Relaxed structures: amorphous Al0.8Mg0.2O1.02N0.25 on GaN

The learned potential PET-MAD made the insulator by melting and quenching. DFT then relaxed each cell, the stacks only partly.

A periodic stack with two interfaces, and hydrogen caps where the channel is cut (Al48Ga120H18Mg12N136O69), relaxed in r2SCAN:
403
Lattice="9.5674 5.5237 0 -9.5674 5.5237 0 0 0 46.4901" pbc="T T T"
Ga 1.63 2.797 0.033
Ga 3.275 5.527 0.043
Ga -4.742 8.288 0.012
Ga 1.558 8.256 0.03
Ga 4.778 8.28 0.011
Ga -1.593 2.764 0.093
Ga -6.374 5.48 0.072
Ga 0.082 5.55 0.061
Ga -1.589 8.221 0.064
N -1.577 4.62 0.539
N 0.01 1.852 0.595
N 4.894 4.616 0.612
N -6.361 7.343 0.628
N 3.183 7.373 0.642
N -1.558 10.099 0.586
N -3.178 1.868 0.662
N -4.78 4.587 0.673
N 1.652 4.612 0.704
N -3.192 7.321 0.686
N -0.002 7.351 0.727
N 1.592 10.122 0.661
Ga 0.006 1.839 2.598
Ga -4.783 4.6 2.612
Ga -1.595 4.613 2.587
Ga 1.606 4.607 2.623
Ga 4.804 4.605 2.576
Ga -6.372 7.362 2.592
Ga -3.192 7.359 2.611
Ga 0 7.368 2.635
Ga 3.184 7.367 2.594
Ga 6.372 7.363 2.611
Ga -1.595 10.124 2.568
Ga 1.591 10.125 2.605
N 0 0 3.237
N -4.784 2.762 3.237
N -1.595 2.762 3.237
N 1.595 2.762 3.237
N 4.784 2.762 3.237
N -6.378 5.524 3.237
N -3.189 5.524 3.237
N 0 5.524 3.237
N 3.189 5.524 3.237
N 6.378 5.524 3.237
N -1.595 8.286 3.237
N 1.595 8.286 3.237
Ga 0 0 5.194
Ga -4.784 2.762 5.194
Ga -1.595 2.762 5.194
Ga 1.595 2.762 5.194
Ga 4.784 2.762 5.194
Ga -6.378 5.524 5.194
Ga -3.189 5.524 5.194
Ga 0 5.524 5.194
Ga 3.189 5.524 5.194
Ga 6.378 5.524 5.194
Ga -1.595 8.286 5.194
Ga 1.595 8.286 5.194
N -3.189 1.841 5.835
N 0 1.841 5.835
N 3.189 1.841 5.835
N -7.973 4.603 5.835
N -4.784 4.603 5.835
N -1.595 4.603 5.835
N 1.595 4.603 5.835
N 4.784 4.603 5.835
N 7.973 4.603 5.835
N -3.189 7.365 5.835
N 0 7.365 5.835
N 3.189 7.365 5.835
Ga -3.189 1.841 7.792
Ga 0 1.841 7.792
Ga 3.189 1.841 7.792
Ga -7.973 4.603 7.792
Ga -4.784 4.603 7.792
Ga -1.595 4.603 7.792
Ga 1.595 4.603 7.792
Ga 4.784 4.603 7.792
Ga 7.973 4.603 7.792
Ga -3.189 7.365 7.792
Ga 0 7.365 7.792
Ga 3.189 7.365 7.792
N 0 0 8.432
N -4.784 2.762 8.432
N -1.595 2.762 8.432
N 1.595 2.762 8.432
N 4.784 2.762 8.432
N -6.378 5.524 8.432
N -3.189 5.524 8.432
N 0 5.524 8.432
N 3.189 5.524 8.432
N 6.378 5.524 8.432
N -1.595 8.286 8.432
N 1.595 8.286 8.432
Ga 0 0 10.389
Ga -4.784 2.762 10.389
Ga -1.595 2.762 10.389
Ga 1.595 2.762 10.389
Ga 4.784 2.762 10.389
Ga -6.378 5.524 10.389
Ga -3.189 5.524 10.389
Ga 0 5.524 10.389
Ga 3.189 5.524 10.389
Ga 6.378 5.524 10.389
Ga -1.595 8.286 10.389
Ga 1.595 8.286 10.389
N -3.189 1.841 11.029
N 0 1.841 11.029
N 3.189 1.841 11.029
N -7.973 4.603 11.029
N -4.784 4.603 11.029
N -1.595 4.603 11.029
N 1.595 4.603 11.029
N 4.784 4.603 11.029
N 7.973 4.603 11.029
N -3.189 7.365 11.029
N 0 7.365 11.029
N 3.189 7.365 11.029
H -3.189 1.841 12.049
H 0 1.841 12.049
H 3.189 1.841 12.049
H -7.973 4.603 12.049
H -1.595 4.603 12.049
H 4.784 4.603 12.049
H -3.189 7.365 12.049
H 0 7.365 12.049
H 3.189 7.365 12.049
H -3.189 1.841 16.009
H 0 1.841 16.009
H 3.189 1.841 16.009
H -7.973 4.603 16.009
H -1.595 4.603 16.009
H 4.784 4.603 16.009
H -3.189 7.365 16.009
H 0 7.365 16.009
H 3.189 7.365 16.009
N -3.189 1.841 17.029
N 0 1.841 17.029
N 3.189 1.841 17.029
N -7.973 4.603 17.029
N -4.784 4.603 17.029
N -1.595 4.603 17.029
N 1.595 4.603 17.029
N 4.784 4.603 17.029
N 7.973 4.603 17.029
N -3.189 7.365 17.029
N 0 7.365 17.029
N 3.189 7.365 17.029
Ga 0 0 17.669
Ga -4.784 2.762 17.669
Ga -1.595 2.762 17.669
Ga 1.595 2.762 17.669
Ga 4.784 2.762 17.669
Ga -6.378 5.524 17.669
Ga -3.189 5.524 17.669
Ga 0 5.524 17.669
Ga 3.189 5.524 17.669
Ga 6.378 5.524 17.669
Ga -1.595 8.286 17.669
Ga 1.595 8.286 17.669
N 0 0 19.626
N -4.784 2.762 19.626
N -1.595 2.762 19.626
N 1.595 2.762 19.626
N 4.784 2.762 19.626
N -6.378 5.524 19.626
N -3.189 5.524 19.626
N 0 5.524 19.626
N 3.189 5.524 19.626
N 6.378 5.524 19.626
N -1.595 8.286 19.626
N 1.595 8.286 19.626
Ga -3.189 1.841 20.266
Ga 0 1.841 20.266
Ga 3.189 1.841 20.266
Ga -7.973 4.603 20.266
Ga -4.784 4.603 20.266
Ga -1.595 4.603 20.266
Ga 1.595 4.603 20.266
Ga 4.784 4.603 20.266
Ga 7.973 4.603 20.266
Ga -3.189 7.365 20.266
Ga 0 7.365 20.266
Ga 3.189 7.365 20.266
N -3.189 1.841 22.223
N 0 1.841 22.223
N 3.189 1.841 22.223
N -7.973 4.603 22.223
N -4.784 4.603 22.223
N -1.595 4.603 22.223
N 1.595 4.603 22.223
N 4.784 4.603 22.223
N 7.973 4.603 22.223
N -3.189 7.365 22.223
N 0 7.365 22.223
N 3.189 7.365 22.223
Ga 0 0 22.863
Ga -4.784 2.762 22.863
Ga -1.595 2.762 22.863
Ga 1.595 2.762 22.863
Ga 4.784 2.762 22.863
Ga -6.378 5.524 22.863
Ga -3.189 5.524 22.863
Ga 0 5.524 22.863
Ga 3.189 5.524 22.863
Ga 6.378 5.524 22.863
Ga -1.595 8.286 22.863
Ga 1.595 8.286 22.863
N 0 0 24.82
N -4.784 2.762 24.82
N -1.595 2.762 24.82
N 1.595 2.762 24.82
N 4.784 2.762 24.82
N -6.378 5.524 24.82
N -3.189 5.524 24.82
N 0 5.524 24.82
N 3.189 5.524 24.82
N 6.378 5.524 24.82
N -1.595 8.286 24.82
N 1.595 8.286 24.82
Ga -0.01 1.844 25.436
Ga 1.595 4.601 25.445
Ga 4.778 4.601 25.44
Ga 7.968 4.602 25.433
Ga -4.772 4.615 25.5
Ga -1.601 4.616 25.468
Ga -6.382 7.357 25.458
Ga -3.189 7.366 25.507
Ga 0.001 7.368 25.461
Ga 3.19 7.369 25.469
Ga 6.376 7.363 25.469
Ga 1.589 10.122 25.498
N 7.93 4.608 27.342
N -0.052 1.857 27.353
N 1.617 4.583 27.376
N 4.751 4.59 27.381
N -1.626 4.658 27.391
N -6.41 7.327 27.399
N 6.356 7.344 27.431
N -0.003 7.373 27.384
N 3.197 7.371 27.425
N -4.756 4.641 27.474
N -3.211 7.408 27.507
N 1.552 10.11 27.495
Ga 1.546 2.745 27.968
Ga -1.628 2.814 28.015
Ga 4.709 2.767 28.042
Ga 0.017 5.526 28.042
Ga 3.187 5.514 28.003
Ga 6.344 5.485 27.991
Ga 9.485 5.543 28.007
Ga -4.779 2.782 28.066
Ga -6.393 5.494 28.1
Ga 1.573 8.239 28.096
Ga -1.561 8.317 28.062
Ga -3.158 5.583 28.197
O 1.406 2.3 29.785
O 8.947 5.817 29.778
O -1.244 8.722 29.814
O -4.673 2.91 29.911
O 4.182 2.923 29.866
N -1.618 2.991 29.906
O 6.159 5.109 29.865
N 0.207 5.509 29.872
O 3.265 5.468 29.932
O 1.784 7.921 29.944
O -6.386 5.549 29.965
O -2.733 5.745 30.063
Al 2.932 1.714 30.5
Al -0.196 1.875 30.539
Al -1.257 4.728 30.545
Al 7.798 4.686 30.604
Al 1.744 6.148 30.554
Al 4.616 4.528 30.667
Al -3.191 2.585 30.765
Mg 3.2 9.094 30.933
Mg 0.074 8.038 31.125
Al -2.875 6.553 31.757
O -4 8.036 32.132
O 2.876 1.843 32.211
O 1.177 6.358 32.2
O -1.435 7.44 32.229
N -0.247 1.808 32.265
O -1.547 4.92 32.295
N 7.672 4.677 32.409
O 4.798 5.09 32.373
O 3.517 7.759 32.362
N -3.143 2.149 32.469
O -4.15 5.586 32.608
N 0.938 8.949 32.781
Al -1.667 0.984 33.009
Al 6.102 3.969 33.036
Al 4.876 6.875 33.034
Al -5.202 6.967 33.019
Al -0.151 5.615 33.235
Al 2.045 7.536 33.342
Mg 1.26 2.431 33.373
Mg -3.082 4.121 33.526
Al -0.935 8.597 33.542
O 0.886 4.34 33.874
Al 1.12 10.142 34.135
O 1.138 0.812 34.476
O -0.656 6.81 34.498
O -3 8.848 34.614
O 7.88 6.342 34.744
O 5.088 7.016 34.742
O -5.369 7.183 34.692
O -0.395 9.534 34.935
N 2.332 6.713 34.964
Al 1.866 4.838 35.3
O 2.337 9.595 35.292
O -3.026 4.802 35.351
O 3.695 4.418 35.509
Mg -3.541 6.763 35.496
Al -0.171 1.098 35.659
Mg -2.875 1.875 35.915
Al 4.156 6.088 35.918
Al 3.537 2.594 36.093
O 1.785 3.083 36.075
O -0.888 2.556 36.3
Al 6.247 3.968 36.293
Al -0.454 6.587 36.251
Al 2.28 8.028 36.327
O 0.569 5.205 36.608
Al -7.307 5.218 36.726
Al -0.438 9.534 36.678
O 5.77 5.615 36.786
O -4.324 8.143 36.87
O -2.104 6.529 36.997
O 0.493 7.977 37.005
Al 0.34 3.478 37.137
N -9.096 5.533 37.05
Al -2.753 4.636 37.164
O -6.353 6.627 37.179
O -3.616 3.01 37.306
O 3.306 6.843 37.343
N -1.98 9.257 37.573
O 2.945 9.316 37.593
Al -4.979 3.576 38.211
O -1.301 4.312 38.223
O -4.204 5.224 38.261
Mg 7.044 5.571 38.393
Al -2.75 7.712 38.41
O 0.696 2.749 38.72
Al -5.405 6.494 38.682
Mg 0.383 0.719 38.97
Al 2.96 6.825 39.057
Mg -0.025 8.318 39.096
Al -0.937 3.022 39.414
Mg -0.321 5.611 39.471
N -1.582 1.396 39.578
N -4.501 7.886 39.556
O 3.345 5.19 39.654
N -1.605 7.144 39.734
O 4.238 8.058 39.661
O -6.474 5.697 39.813
Al 4.728 4.146 39.893
N 1.367 7.007 39.923
O 0.079 10.043 39.913
O 6.173 5.024 40.094
O -0.714 4.098 40.788
Al 7.1 6.245 40.968
Al -6.406 5.221 41.437
Al 2.797 5.228 41.398
Al -4.746 7.747 41.406
Al 4.537 7.945 41.394
Al -1.592 7.118 41.508
O 4.073 3.866 41.645
Al 1.597 7.84 41.565
Al -0.062 9.915 41.603
O 5.954 7.116 42.026
O -5.073 4.1 42.137
O 8.308 5.603 42.221
N 3.166 6.921 42.157
N 1.733 9.898 42.2
O -5.808 6.663 42.302
O -3.205 7.5 42.29
N -0.195 8.138 42.258
Al -0.463 4.187 42.478
O 1.427 4.583 42.456
O -1.153 5.827 42.829
O -0.89 2.782 43.554
Mg 4.808 6.578 43.645
Al -1.247 1.049 43.699
Al -0.204 7.172 43.831
Mg 3.217 1.875 43.947
Al -4.917 4.401 43.876
Al -3.224 7.13 43.991
Al 1.474 10.014 43.974
Al 1.935 4.768 44.121
O 0.188 0.139 44.589
O -6.478 5.235 44.641
O -3.637 5.469 44.587
O -4.817 2.848 44.676
O 1.945 3.092 44.74
O 3.443 5.468 44.706
O 6.838 6.126 44.659
O -4.617 7.982 44.697
O 0.601 5.779 44.782
O -1.701 7.621 44.793
O 1.065 8.462 44.754
Ga 6.479 5.574 46.379
Ga -9.543 5.514 46.457
Ga -3.231 5.506 46.469

A periodic stack with two interfaces, and hydrogen caps where the channel is cut (Al48Ga120H18Mg12N136O69), relaxed in r2SCAN:
403
Lattice="9.5674 5.5237 0 -9.5674 5.5237 0 0 0 46.5776" pbc="T T T"
Ga -3.186 5.479 0.03
Ga 4.782 8.209 0.005
Ga 1.539 2.759 0.087
Ga 3.138 5.478 0.107
Ga -4.798 8.268 0.055
Ga -0.019 11 0.097
N -4.805 4.563 0.571
N -1.613 4.554 0.632
N -6.405 7.325 0.611
N -3.176 7.325 0.637
N 0.026 7.346 0.628
N 6.388 7.3 0.624
N -1.626 10.091 0.64
N 1.622 10.089 0.615
N -0.035 1.793 0.698
N 1.522 4.594 0.662
N 4.745 4.559 0.701
N 3.197 7.339 0.688
Ga -0.012 1.837 2.619
Ga -7.96 4.595 2.577
Ga -4.792 4.6 2.567
Ga -1.593 4.598 2.587
Ga 1.579 4.607 2.607
Ga 4.781 4.599 2.623
Ga -6.38 7.355 2.58
Ga -3.18 7.362 2.584
Ga 0.006 7.365 2.572
Ga 3.188 7.369 2.61
Ga 6.384 7.355 2.579
Ga -1.604 10.12 2.591
N 0 0 3.237
N -4.784 2.762 3.237
N -1.595 2.762 3.237
N 1.595 2.762 3.237
N 4.784 2.762 3.237
N -6.378 5.524 3.237
N -3.189 5.524 3.237
N 0 5.524 3.237
N 3.189 5.524 3.237
N 6.378 5.524 3.237
N -1.595 8.286 3.237
N 1.595 8.286 3.237
Ga 0 0 5.194
Ga -4.784 2.762 5.194
Ga -1.595 2.762 5.194
Ga 1.595 2.762 5.194
Ga 4.784 2.762 5.194
Ga -6.378 5.524 5.194
Ga -3.189 5.524 5.194
Ga 0 5.524 5.194
Ga 3.189 5.524 5.194
Ga 6.378 5.524 5.194
Ga -1.595 8.286 5.194
Ga 1.595 8.286 5.194
N -3.189 1.841 5.835
N 0 1.841 5.835
N 3.189 1.841 5.835
N -7.973 4.603 5.835
N -4.784 4.603 5.835
N -1.595 4.603 5.835
N 1.595 4.603 5.835
N 4.784 4.603 5.835
N 7.973 4.603 5.835
N -3.189 7.365 5.835
N 0 7.365 5.835
N 3.189 7.365 5.835
Ga -3.189 1.841 7.792
Ga 0 1.841 7.792
Ga 3.189 1.841 7.792
Ga -7.973 4.603 7.792
Ga -4.784 4.603 7.792
Ga -1.595 4.603 7.792
Ga 1.595 4.603 7.792
Ga 4.784 4.603 7.792
Ga 7.973 4.603 7.792
Ga -3.189 7.365 7.792
Ga 0 7.365 7.792
Ga 3.189 7.365 7.792
N 0 0 8.432
N -4.784 2.762 8.432
N -1.595 2.762 8.432
N 1.595 2.762 8.432
N 4.784 2.762 8.432
N -6.378 5.524 8.432
N -3.189 5.524 8.432
N 0 5.524 8.432
N 3.189 5.524 8.432
N 6.378 5.524 8.432
N -1.595 8.286 8.432
N 1.595 8.286 8.432
Ga 0 0 10.389
Ga -4.784 2.762 10.389
Ga -1.595 2.762 10.389
Ga 1.595 2.762 10.389
Ga 4.784 2.762 10.389
Ga -6.378 5.524 10.389
Ga -3.189 5.524 10.389
Ga 0 5.524 10.389
Ga 3.189 5.524 10.389
Ga 6.378 5.524 10.389
Ga -1.595 8.286 10.389
Ga 1.595 8.286 10.389
N -3.189 1.841 11.029
N 0 1.841 11.029
N 3.189 1.841 11.029
N -7.973 4.603 11.029
N -4.784 4.603 11.029
N -1.595 4.603 11.029
N 1.595 4.603 11.029
N 4.784 4.603 11.029
N 7.973 4.603 11.029
N -3.189 7.365 11.029
N 0 7.365 11.029
N 3.189 7.365 11.029
H -3.189 1.841 12.049
H 0 1.841 12.049
H 3.189 1.841 12.049
H -7.973 4.603 12.049
H -1.595 4.603 12.049
H 4.784 4.603 12.049
H -3.189 7.365 12.049
H 0 7.365 12.049
H 3.189 7.365 12.049
H -3.189 1.841 16.009
H 0 1.841 16.009
H 3.189 1.841 16.009
H -7.973 4.603 16.009
H -1.595 4.603 16.009
H 4.784 4.603 16.009
H -3.189 7.365 16.009
H 0 7.365 16.009
H 3.189 7.365 16.009
N -3.189 1.841 17.029
N 0 1.841 17.029
N 3.189 1.841 17.029
N -7.973 4.603 17.029
N -4.784 4.603 17.029
N -1.595 4.603 17.029
N 1.595 4.603 17.029
N 4.784 4.603 17.029
N 7.973 4.603 17.029
N -3.189 7.365 17.029
N 0 7.365 17.029
N 3.189 7.365 17.029
Ga 0 0 17.669
Ga -4.784 2.762 17.669
Ga -1.595 2.762 17.669
Ga 1.595 2.762 17.669
Ga 4.784 2.762 17.669
Ga -6.378 5.524 17.669
Ga -3.189 5.524 17.669
Ga 0 5.524 17.669
Ga 3.189 5.524 17.669
Ga 6.378 5.524 17.669
Ga -1.595 8.286 17.669
Ga 1.595 8.286 17.669
N 0 0 19.626
N -4.784 2.762 19.626
N -1.595 2.762 19.626
N 1.595 2.762 19.626
N 4.784 2.762 19.626
N -6.378 5.524 19.626
N -3.189 5.524 19.626
N 0 5.524 19.626
N 3.189 5.524 19.626
N 6.378 5.524 19.626
N -1.595 8.286 19.626
N 1.595 8.286 19.626
Ga -3.189 1.841 20.266
Ga 0 1.841 20.266
Ga 3.189 1.841 20.266
Ga -7.973 4.603 20.266
Ga -4.784 4.603 20.266
Ga -1.595 4.603 20.266
Ga 1.595 4.603 20.266
Ga 4.784 4.603 20.266
Ga 7.973 4.603 20.266
Ga -3.189 7.365 20.266
Ga 0 7.365 20.266
Ga 3.189 7.365 20.266
N -3.189 1.841 22.223
N 0 1.841 22.223
N 3.189 1.841 22.223
N -7.973 4.603 22.223
N -4.784 4.603 22.223
N -1.595 4.603 22.223
N 1.595 4.603 22.223
N 4.784 4.603 22.223
N 7.973 4.603 22.223
N -3.189 7.365 22.223
N 0 7.365 22.223
N 3.189 7.365 22.223
Ga 0 0 22.863
Ga -4.784 2.762 22.863
Ga -1.595 2.762 22.863
Ga 1.595 2.762 22.863
Ga 4.784 2.762 22.863
Ga -6.378 5.524 22.863
Ga -3.189 5.524 22.863
Ga 0 5.524 22.863
Ga 3.189 5.524 22.863
Ga 6.378 5.524 22.863
Ga -1.595 8.286 22.863
Ga 1.595 8.286 22.863
N 0 0 24.82
N -4.784 2.762 24.82
N -1.595 2.762 24.82
N 1.595 2.762 24.82
N 4.784 2.762 24.82
N -6.378 5.524 24.82
N -3.189 5.524 24.82
N 0 5.524 24.82
N 3.189 5.524 24.82
N 6.378 5.524 24.82
N -1.595 8.286 24.82
N 1.595 8.286 24.82
Ga -4.782 4.601 25.436
Ga 6.37 7.363 25.429
Ga 0.007 1.834 25.455
Ga 3.195 1.851 25.452
Ga -7.981 4.611 25.481
Ga -1.588 4.612 25.452
Ga 1.595 4.614 25.512
Ga 4.787 4.616 25.465
Ga 7.978 4.609 25.471
Ga -3.188 7.373 25.461
Ga 0.007 7.372 25.495
Ga 3.186 7.374 25.485
N -3.194 1.869 27.334
N 0.025 1.875 27.399
N 3.223 1.906 27.403
N -4.768 4.638 27.367
N -1.577 4.648 27.404
N 8 4.621 27.393
N -7.972 4.689 27.423
N 4.8 4.655 27.401
N -3.184 7.396 27.433
N 3.187 7.412 27.425
N 0.018 7.402 27.463
N 1.599 4.647 27.555
Ga -1.601 2.761 27.903
Ga -4.751 2.798 28.036
Ga 1.606 2.764 28.049
Ga 4.821 2.848 28.026
Ga -6.351 5.569 27.968
Ga -3.188 5.552 27.988
Ga -0.025 5.589 28.143
Ga 3.249 5.587 28.106
Ga 6.42 5.571 28.071
Ga -1.585 8.326 28.052
Ga 1.606 8.386 28.144
Ga -0.023 0.053 28.152
O -1.731 2.82 29.743
O -5.925 5.787 29.808
O 1.803 2.388 29.919
N -4.713 2.901 29.95
O 4.742 2.961 29.938
O -3.19 5.383 29.906
N 6.485 5.661 29.917
O -1.686 8.346 29.929
N -0.136 0.086 30.039
O -0.486 5.637 30.024
O 3.519 5.821 29.96
N 1.721 8.49 30.012
Al -1.746 4.447 30.495
Al -6.156 7.438 30.511
Al 3.251 7.565 30.493
Al -4.724 4.655 30.564
Al -3.212 1.926 30.657
Al 7.884 4.568 30.774
Al 0.587 1.562 31.026
Al 4.977 5.022 31.019
Al 0.961 9.9 30.961
Al -0.45 7.343 31.144
Mg -3.315 7.785 31.236
O -2.462 3.564 31.89
O 0.287 3.048 32.037
O 6.388 4.15 31.961
O -7.995 5.846 31.971
N -0.351 9.164 32.024
O 5.589 6.532 32.064
Mg 1.603 4.828 32.177
O -4.832 5.076 32.234
O 0.834 6.626 32.151
O -5.873 7.419 32.204
O 3.321 7.552 32.203
O -1.884 6.97 32.321
O 3.666 4.715 32.429
O -1.351 0.989 32.884
Al -6.398 5.752 32.944
Al -1.228 2.784 33.01
Al 1.832 7.829 33.14
Al 6.694 5.566 33.314
Al 4.076 6.332 33.309
Mg -3.223 4.744 33.382
O -7.006 4.056 33.587
Al -1.129 8.165 33.567
Mg 0.094 10.641 33.775
Mg 3.787 2.935 33.87
O -1.893 9.8 34.235
N 2.542 6.501 34.398
O 0.493 8.361 34.404
N -1.56 3.726 34.494
O 5.443 6.154 34.485
N -6.317 6.297 34.734
O -4.253 4.263 35.014
Al -6.022 4.447 35.113
O -1.947 7.394 35.098
O 1.943 3.438 35.196
O 4.997 3.37 35.261
Al -2.858 8.915 35.453
O 0.428 1.119 35.566
Al 2.078 5.188 35.617
Al 1.621 7.636 35.602
Mg -0.067 3.157 35.678
Al 2.2 1.68 35.846
Al -2.781 3.822 35.873
O 0.589 6.181 36.105
Mg 4.796 7.067 36.213
N 2.982 8.688 36.335
Al -1.159 6.534 36.462
O -3.043 2.418 36.84
O 3.276 5.425 36.852
O 6.797 4.059 37.038
O -2.025 5.033 36.999
Mg 4.813 4.2 37.115
Al 0.305 0.607 37.269
O 0.195 3.733 37.558
O 0.785 10.015 37.74
N 1.952 1.579 37.762
N -1.207 7.479 38.01
Al 2.23 8.976 37.95
O -1.154 0.764 38.199
O 5.167 6.267 38.166
Al 6.809 7.089 38.41
O 1.855 7.261 38.397
Al -2.659 8.475 38.383
Al -1.178 4.392 38.469
Al 3.357 6.092 38.588
O -4.407 8.225 38.609
Al 1.487 3.3 38.687
Al 0.204 7.131 39.052
Al -7.074 6.008 39.17
O -2.245 3.258 39.321
Mg -0.548 10.197 39.254
O -6.65 4.286 39.376
N 2.846 4.424 39.382
O -0.333 5.501 39.692
Al 4.075 3.133 39.891
O -2.239 9.35 39.89
O 0.537 3.013 40.157
O -8.52 5.618 40.299
O 3.617 6.86 40.252
O 0.345 8.456 40.301
O -6.536 7.237 40.409
O 6.89 6.559 40.497
Al -2.248 2.715 41.004
Al 1.639 9.508 40.979
Al 1.231 1.727 41.065
O 4.795 4.23 41.148
Al 6.511 4.913 41.084
Al 3.247 5.329 41.175
Al -0.035 5.012 41.393
Mg -1.43 8.157 41.364
Al 4.316 7.82 41.543
O -3.716 3.071 41.944
O 1.635 5.248 42.031
O 3.093 9.015 42.022
O -1.113 3.702 42.163
O -0.835 6.457 42.227
N -2.13 9.815 42.534
O 4.145 6.362 42.56
N 0.635 1.599 42.679
O 0.873 9.675 42.697
O -3.358 7.224 42.904
Al -0.214 2.882 43.605
Al 2.409 9.428 43.624
Al -0.66 9.813 43.638
Mg -3.214 3.485 43.816
Mg 1.526 6.213 43.818
Al -1.658 6.574 43.807
Al -3.189 8.948 43.836
Al -4.607 6.52 43.992
Al 1.472 0.999 44.109
Al 4.599 6.229 44.219
N -6.4 5.588 44.388
N -1.54 8.323 44.631
O -1.601 2.795 44.697
O 5.935 5.152 44.739
O -3.233 5.437 44.657
O -0.246 5.644 44.673
O 4.943 7.923 44.74
O 1.881 8.14 44.689
O -4.648 8.117 44.79
O 0.157 10.943 44.828
O 1.22 2.632 44.869
O 3.1 5.58 44.868
Ga -6.388 5.493 46.448
Ga -0.058 5.513 46.527
Ga 1.63 8.236 46.541
Ga -1.558 8.256 46.507
Ga -1.589 2.701 46.553
Ga 6.335 5.442 46.573
